Relaxed structures: Ia-3 Sc2O3(100) on Fm-3m PbS(100)

1 cell of Sc2O3(100) on 5 of PbS(100), with [010] along [01-3]; the film is strained by −4.5% and −4.5% in the plane and +3.9% along its normal. The learned potential PET-MAD placed the film on the substrate, for up to three pairs of terminations. DFT then relaxed up to 6 Å on each side of the interface, with the rest of the substrate held and the rest of the film rigid, and the same atoms of each slab alone.

The strained slab of Ia-3 Sc2O3(100) alone (96 O and 64 Sc atoms), relaxed in r2SCAN+rVV10:
160
Lattice="4.2033 8.4066 0 -8.4066 4.2033 0 0 0 35.84" pbc="T T F"
O -5.728 3.72 6.769
O 0.286 8.868 6.786
Sc -0.578 10.675 7.58
Sc 1.994 9.015 7.809
Sc -6.556 4.952 8.074
Sc -0.584 7.434 8.13
O -0.352 0.351 8.633
O -2.914 2.217 8.697
O -0.008 5.575 8.778
O -4.858 5.738 8.905
O -1.202 9.332 8.908
O 1.133 2.552 9.174
O -2.188 6.97 9.241
O 1.157 7.864 9.184
O -6.302 3.499 9.397
O -4.779 9.476 9.463
Sc -5.539 7.333 10.016
Sc 1.556 5.91 10.07
Sc -3.98 11.458 10.118
Sc -0.424 1.883 10.178
Sc -1.445 5.373 10.211
Sc -2.678 8.703 10.171
Sc -4.79 4.461 10.407
Sc 0.388 9.46 10.357
O -0.878 3.557 11.186
O -4.411 2.723 11.34
O 2.744 6.931 11.328
O -3.942 7.761 11.359
O -2.199 1.315 11.528
O 1.911 4.376 11.472
O -8.097 4.724 11.48
O -3.064 4.982 11.498
O -0.112 6.084 11.515
O -5.643 5.796 11.573
O -1.017 8.615 11.553
O -3.097 10.289 11.571
Sc -2.632 3.144 12.386
Sc -4.805 9.429 12.369
Sc 0.26 4.345 12.713
Sc -3.979 6.402 12.776
Sc 2.866 8.296 12.754
Sc -1.4 10.329 12.771
Sc -6.874 5.244 13.099
Sc -0.555 7.341 13.097
O 1.133 2.922 13.879
O -6.454 3.36 13.879
O -2.313 6.544 13.88
O 1.197 8.144 13.88
O -3.9 2.643 13.962
O -1.42 3.638 13.962
O -4.413 8.157 13.963
O -5.111 10.734 13.963
O -0.184 0.661 14.279
O -5.135 5.621 14.278
O 0.175 5.734 14.279
O -1.291 8.954 14.278
Sc -0.404 2.4 15.301
Sc -4.916 3.883 15.301
Sc -1.609 5.243 15.3
Sc 1.697 6.603 15.301
Sc -5.812 7.346 15.301
Sc -2.813 8.087 15.301
Sc 0.493 9.446 15.3
Sc -3.711 11.549 15.301
O -1.927 1.532 16.322
O -3.392 4.751 16.323
O 1.917 4.864 16.323
O -3.034 9.824 16.322
O -6.514 3.954 16.639
O -7.212 6.531 16.638
O -1.798 6.846 16.639
O 0.681 7.842 16.639
O -4.415 2.34 16.721
O -0.905 3.941 16.721
O 3.234 7.125 16.722
O -4.351 7.564 16.723
Sc -2.66 3.141 17.509
Sc -4.762 9.447 17.509
Sc 0.786 4.046 17.857
Sc -3.417 6.147 17.857
Sc 2.3 8.542 17.857
Sc -1.903 10.643 17.857
Sc -6.863 5.243 18.206
Sc -0.558 7.345 18.206
O -0.212 0.239 18.993
O -0.149 5.461 18.992
O -5.108 6.042 18.994
O -0.968 9.227 18.993
O -2.311 1.852 19.076
O -3.01 4.429 19.076
O -6.002 8.948 19.076
O -3.521 9.943 19.075
O 0.811 2.649 19.392
O -6.13 3.632 19.392
O -2.286 6.966 19.392
O 1.169 7.723 19.392
Sc -0.711 1.782 20.414
Sc -4.608 4.501 20.414
Sc -1.61 5.244 20.414
Sc 1.389 5.985 20.414
Sc -5.812 7.345 20.414
Sc -2.505 8.705 20.414
Sc 0.493 9.448 20.414
Sc -3.71 11.548 20.414
O -4.388 2.762 21.436
O -0.933 3.519 21.436
O 2.913 6.853 21.436
O -4.029 7.837 21.436
O -2.249 1.259 21.836
O 1.89 4.441 21.834
O -8.103 4.744 21.752
O -3.071 5.024 21.835
O -5.624 5.74 21.752
O -0.209 6.055 21.752
O -0.907 8.633 21.751
O -3.007 10.245 21.835
Sc -2.633 3.139 22.648
Sc -4.777 9.455 22.601
Sc -1.318 10.367 22.935
Sc 0.164 4.337 22.956
Sc -3.922 6.432 22.953
Sc 2.836 8.256 22.977
Sc -6.879 5.178 23.285
Sc -0.497 7.35 23.348
O 1.088 2.852 23.996
O -3.885 2.578 24.139
O -6.477 3.358 24.234
O -1.432 3.683 24.226
O -2.228 6.553 24.193
O -4.378 8.149 24.182
O 1.208 8.178 24.166
O -5.138 10.729 24.187
O -5.108 5.612 24.415
O 0.277 5.65 24.444
O -1.301 9.017 24.396
O -0.238 0.67 24.475
Sc -5.886 7.287 25.224
Sc -4.76 3.812 25.357
Sc -2.735 8.218 25.423
Sc -0.602 2.378 25.525
Sc -3.917 11.55 25.498
Sc 1.573 6.639 25.605
Sc 0.334 9.348 25.734
Sc -1.399 5.574 25.836
O -0.111 7.383 26.348
O -3.326 4.775 26.424
O -2.124 1.634 26.532
O 2.094 4.712 26.497
O -3.28 9.842 26.459
O -7.042 6.237 26.64
O -4.61 2.502 26.855
O -2.685 7.112 27.039
O 3.083 7.13 26.989
O -0.697 3.952 27.098
Sc -2.86 3.264 27.646
Sc -4.75 9.565 27.643
Sc 1.186 3.504 27.827
Sc -3.915 6.071 28.079
O -5.293 7.728 28.595
O -3.283 4.581 29.064

The interface (96 O, 40 Pb, 40 S and 64 Sc atoms), relaxed in r2SCAN+rVV10:
240
Lattice="4.2033 8.4066 0 -8.4066 4.2033 0 0 0 60.48" pbc="T T F"
Pb -2.097 2.104 7.572
S -8.4 4.211 7.619
S -4.197 4.211 7.619
S 0.006 4.211 7.619
Pb -6.3 6.307 7.572
Pb -2.097 6.307 7.572
Pb 2.106 6.307 7.572
S -4.197 8.414 7.619
S 0.006 8.414 7.619
Pb -2.097 10.511 7.572
S -2.096 2.099 10.35
S -6.3 6.302 10.35
S -2.096 6.302 10.35
S 2.107 6.302 10.35
S -2.096 10.505 10.35
Pb -4.201 4.201 10.393
Pb 0.003 4.201 10.393
Pb -4.201 8.404 10.393
Pb 0.003 8.404 10.393
Pb -4.201 12.607 10.393
S 0 0 13.502
Pb -2.102 2.102 13.502
S -4.203 4.203 13.502
S 0 4.203 13.502
Pb -6.305 6.305 13.502
Pb -2.102 6.305 13.502
Pb 2.102 6.305 13.502
S -4.203 8.407 13.502
S 0 8.407 13.502
Pb -2.102 10.508 13.502
Pb 0 0 16.475
S -2.102 2.102 16.475
Pb -4.203 4.203 16.475
Pb 0 4.203 16.475
S -6.305 6.305 16.475
S -2.102 6.305 16.475
S 2.102 6.305 16.475
Pb -4.203 8.407 16.475
Pb 0 8.407 16.475
S -2.102 10.508 16.475
S 0 0 19.447
Pb -2.102 2.102 19.447
S -4.203 4.203 19.447
S 0 4.203 19.447
Pb -6.305 6.305 19.447
Pb -2.102 6.305 19.447
Pb 2.102 6.305 19.447
S -4.203 8.407 19.447
S 0 8.407 19.447
Pb -2.102 10.508 19.447
Pb 0 0 22.419
S -2.102 2.102 22.419
Pb -4.203 4.203 22.419
Pb 0 4.203 22.419
S -6.305 6.305 22.419
S -2.102 6.305 22.419
S 2.102 6.305 22.419
Pb -4.203 8.407 22.419
Pb 0 8.407 22.419
S -2.102 10.508 22.419
S -4.17 4.212 25.228
S -4.198 12.573 25.243
Pb 2.155 6.347 25.28
Pb -6.31 6.28 25.437
Pb -2.148 6.262 25.355
Pb -2.095 10.511 25.446
Pb -2.102 2.099 25.507
S -0.005 4.245 25.503
S 0.052 8.334 25.526
S -4.186 8.38 25.558
S -6.444 6.354 28.233
S -2.104 10.422 28.231
S -2.124 2.166 28.41
Pb -0.021 4.079 28.352
Pb -8.309 4.215 28.423
Pb -4.281 4.211 28.371
Pb 0.009 8.499 28.4
Pb -4.14 8.386 28.467
S -2.231 6.444 28.996
S 1.826 6.366 29.625
O -7.675 3.916 30.48
O -4.623 4.571 30.475
Sc -3.29 5.637 31.498
Sc -4.748 11.252 31.56
Sc -6.134 4.263 31.797
Sc 0.307 6.352 31.866
O -1.546 5.383 32.44
O -3.604 7.206 32.606
O 2.029 7.33 32.648
O -6.724 6.111 32.679
O -4.376 9.696 32.674
O -1.289 10.829 32.687
O -0.446 7.804 32.997
O -4.409 4.802 33.06
O 0.9 4.924 33.065
O -3.597 12.138 33.088
Sc -5.123 6.553 33.833
Sc -2.091 7.117 33.922
Sc -2.868 10.401 33.866
Sc 2.526 5.642 34.005
Sc 0.522 1.218 34.126
Sc -4.326 3.126 34.12
Sc -0.751 4.403 34.071
Sc 1.127 8.34 34.132
O -2.568 3.796 34.985
O -2.212 8.783 35.042
O 2.973 8.962 35.008
O -5.751 8.142 35.059
O -0.113 2.91 35.292
O -1.026 5.901 35.332
O 0.523 9.866 35.319
O -5.841 2.977 35.389
O -6.36 5.568 35.383
O -3.615 6.593 35.367
O 1.442 6.849 35.384
O -4.361 10.343 35.418
Sc -1.893 2.178 36.158
Sc -3.988 8.46 36.191
Sc -2.677 5.204 36.52
Sc -6.844 7.281 36.542
Sc 3.092 7.553 36.542
Sc -1.152 9.676 36.549
Sc -6.098 4.277 36.935
Sc 0.203 6.372 36.935
O 0.621 4.492 37.679
O -4.345 5.077 37.679
O -0.206 8.261 37.679
O -3.646 11.879 37.678
O -1.548 0.882 37.761
O -2.24 3.464 37.761
O -5.236 7.984 37.762
O -2.756 8.971 37.762
O -6.831 5.884 38.078
O -1.52 5.997 38.078
O 1.935 6.756 38.077
O -1.16 11.073 38.078
Sc 0.053 0.814 39.1
Sc -3.84 3.534 39.1
Sc -0.843 4.276 39.1
Sc 2.155 5.018 39.1
Sc -5.045 6.378 39.1
Sc -1.739 7.736 39.1
Sc 1.258 8.479 39.1
Sc -2.943 10.581 39.1
O -0.167 2.554 40.122
O -3.262 6.869 40.122
O -4.729 10.087 40.122
O 0.582 10.2 40.121
O -7.338 3.781 40.438
O -4.857 4.769 40.437
O 0.553 5.086 40.438
O -0.138 7.667 40.438
O -2.307 4.057 40.521
O -5.748 7.678 40.522
O 2.721 8.695 40.52
O -2.243 9.279 40.521
Sc -1.894 2.174 41.308
Sc -3.995 8.479 41.308
Sc 0.965 3.372 41.656
Sc -3.238 5.473 41.656
Sc -0.549 9.383 41.656
Sc -4.753 11.483 41.656
Sc -6.097 4.276 42.005
Sc 0.208 6.378 42.005
O -1.544 5.574 42.791
O -6.511 6.159 42.793
O 1.96 7.179 42.792
O -1.481 10.797 42.792
O -3.134 1.679 42.875
O -0.654 2.666 42.876
O -3.65 7.187 42.875
O -4.342 9.769 42.874
O -4.37 4.654 43.191
O 0.942 4.768 43.191
O -0.526 7.986 43.191
O -3.622 12.302 43.191
Sc 0.363 1.431 44.213
Sc -4.15 2.917 44.213
Sc -0.842 4.275 44.213
Sc 2.465 5.635 44.213
Sc -5.046 6.377 44.213
Sc -2.048 7.119 44.214
Sc 1.26 8.48 44.213
Sc -2.945 10.581 44.213
O -2.628 3.782 45.235
O -5.723 8.099 45.235
O -2.268 8.858 45.236
O 3.043 8.97 45.235
O -5.752 2.984 45.551
O -0.141 2.974 45.634
O -6.443 5.565 45.552
O -1.033 5.883 45.552
O -3.583 6.593 45.634
O 1.448 6.871 45.551
O 0.557 9.78 45.635
O -4.409 10.362 45.634
Sc -1.894 2.174 46.377
Sc -3.995 8.479 46.392
Sc 1.522 3.095 46.771
Sc -2.645 5.182 46.758
Sc 3.06 7.571 46.758
Sc -1.106 9.658 46.772
Sc -6.098 4.275 47.149
Sc 0.208 6.375 47.101
O -1.646 0.861 47.912
O -2.144 3.484 47.914
O 0.572 4.5 47.9
O -0.156 8.25 47.897
O -4.322 5.013 48.012
O -5.239 7.974 47.97
O -2.754 8.981 47.97
O -3.67 11.942 48.011
O -1.563 6.069 48.241
O 1.979 6.681 48.242
O -6.784 5.889 48.321
O -1.21 11.067 48.322
Sc -0.142 1.026 49.188
Sc -3.649 3.322 49.191
Sc -4.981 6.474 49.226
Sc -3.015 10.481 49.226
Sc 2.06 5.005 49.31
Sc -1.645 7.746 49.307
Sc -0.956 4.469 49.457
Sc 1.371 8.28 49.457
O -0.249 2.699 50.224
O -3.312 7.065 50.199
O -4.68 9.885 50.207
O 0.66 10.051 50.221
O -2.546 4.07 50.623
O 0.588 5.127 50.63
O -0.174 7.619 50.628
O 2.961 8.676 50.617
O -5.742 7.452 50.927
O -2.245 9.498 50.919
Sc -3.992 8.473 51.308
Sc -1.897 2.175 51.71
Sc 0.788 3.492 51.718
Sc -0.375 9.253 51.717
O -0.464 2.794 52.909
O 0.874 9.95 52.908

The strained slab of Ia-3 Sc2O3(100) alone (96 O and 64 Sc atoms), relaxed in r2SCAN+rVV10:
160
Lattice="4.2033 8.4066 0 -8.4066 4.2033 0 0 0 35.84" pbc="T T F"
O -4.667 4.91 6.663
O -3.313 12.042 6.664
Sc -6.093 4.275 7.847
Sc -3.404 5.603 7.844
Sc -4.575 11.344 7.844
Sc 0.212 6.373 8.253
O -1.538 5.354 8.661
O 1.966 7.388 8.663
O -6.745 6.172 8.945
O -3.611 7.228 8.947
O -4.368 9.72 8.948
O -1.234 10.775 8.947
O -4.435 4.798 9.353
O 0.89 4.973 9.378
O -0.464 7.774 9.377
O -3.547 12.152 9.354
Sc -5.151 6.562 10.108
Sc -2.829 10.389 10.108
Sc -0.77 4.376 10.341
Sc 2.562 5.647 10.263
Sc -2.136 7.102 10.264
Sc 1.195 8.371 10.34
Sc 0.557 1.224 10.374
Sc -4.335 3.116 10.375
O -2.569 3.783 11.251
O -5.756 8.165 11.327
O -2.224 8.785 11.328
O 2.995 8.965 11.25
O -0.11 2.909 11.563
O -1.026 5.869 11.609
O 1.452 6.88 11.609
O 0.536 9.838 11.564
O -5.837 2.969 11.657
O -6.347 5.575 11.656
O -3.627 6.593 11.677
O -4.354 10.357 11.678
Sc -1.889 2.171 12.418
Sc -3.99 8.476 12.465
Sc -2.673 5.192 12.798
Sc -6.84 7.28 12.809
Sc 3.1 7.557 12.798
Sc -1.141 9.671 12.81
Sc -6.091 4.273 13.197
Sc 0.213 6.374 13.183
O 0.626 4.49 13.943
O -4.339 5.075 13.943
O -0.2 8.258 13.943
O -3.64 11.877 13.942
O -1.542 0.88 14.025
O -2.235 3.462 14.025
O -5.23 7.982 14.026
O -2.75 8.969 14.026
O -6.826 5.882 14.342
O -1.515 5.995 14.342
O 1.94 6.754 14.341
O -1.154 11.071 14.342
Sc 0.059 0.812 15.364
Sc -3.835 3.532 15.364
Sc -0.837 4.273 15.364
Sc 2.16 5.016 15.364
Sc -5.04 6.376 15.364
Sc -1.733 7.734 15.364
Sc 1.264 8.477 15.364
Sc -2.938 10.578 15.364
O -0.161 2.551 16.386
O -3.256 6.867 16.386
O -4.724 10.085 16.386
O 0.588 10.198 16.385
O -7.333 3.779 16.702
O -4.851 4.767 16.701
O 0.559 5.084 16.702
O -0.132 7.665 16.702
O -2.302 4.055 16.785
O -5.742 7.676 16.786
O 2.727 8.693 16.784
O -2.237 9.277 16.785
Sc -1.888 2.171 17.572
Sc -3.989 8.477 17.572
Sc 0.971 3.37 17.92
Sc -3.232 5.471 17.92
Sc -0.543 9.38 17.92
Sc -4.747 11.481 17.92
Sc -6.091 4.274 18.269
Sc 0.214 6.376 18.269
O -3.129 1.677 19.139
O -0.648 2.664 19.14
O -1.539 5.572 19.055
O -6.505 6.157 19.057
O -3.644 7.185 19.139
O 1.966 7.176 19.056
O -4.336 9.767 19.138
O -1.475 10.795 19.056
O -4.364 4.652 19.455
O 0.947 4.766 19.455
O -0.521 7.984 19.455
O -3.616 12.299 19.455
Sc 0.369 1.429 20.477
Sc -4.145 2.914 20.477
Sc -0.836 4.273 20.477
Sc 2.47 5.633 20.477
Sc -5.041 6.375 20.477
Sc -2.043 7.117 20.477
Sc 1.265 8.478 20.477
Sc -2.939 10.578 20.477
O -2.622 3.78 21.499
O -5.717 8.097 21.499
O -2.263 8.856 21.5
O 3.049 8.968 21.499
O -5.746 2.982 21.815
O -6.437 5.563 21.816
O -1.028 5.881 21.816
O 1.454 6.869 21.815
O -0.135 2.972 21.898
O -3.578 6.591 21.898
O 0.563 9.777 21.899
O -4.403 10.36 21.898
Sc -1.889 2.172 22.641
Sc -3.99 8.476 22.656
Sc 1.528 3.093 23.035
Sc -2.639 5.18 23.022
Sc 3.066 7.569 23.022
Sc -1.101 9.656 23.036
Sc -6.093 4.272 23.413
Sc 0.213 6.373 23.365
O -1.64 0.859 24.176
O -2.139 3.482 24.178
O 0.578 4.498 24.164
O -5.233 7.972 24.234
O -0.15 8.248 24.161
O -2.748 8.979 24.234
O -4.317 5.011 24.276
O -3.665 11.94 24.275
O -1.558 6.066 24.505
O 1.985 6.679 24.506
O -6.778 5.887 24.585
O -1.204 11.065 24.586
Sc -0.137 1.024 25.452
Sc -3.643 3.32 25.455
Sc -4.975 6.472 25.49
Sc -3.009 10.479 25.49
Sc 2.066 5.003 25.574
Sc -1.639 7.743 25.571
Sc -0.951 4.467 25.721
Sc 1.377 8.278 25.721
O -0.244 2.696 26.488
O -3.306 7.063 26.463
O -4.674 9.883 26.471
O 0.666 10.049 26.485
O -2.541 4.068 26.887
O 0.594 5.125 26.894
O -0.169 7.616 26.892
O 2.967 8.674 26.881
O -5.736 7.45 27.191
O -2.239 9.495 27.183
Sc -3.987 8.471 27.572
Sc -1.891 2.172 27.974
Sc 0.794 3.49 27.982
Sc -0.369 9.251 27.981
O -0.458 2.792 29.173
O 0.88 9.948 29.172
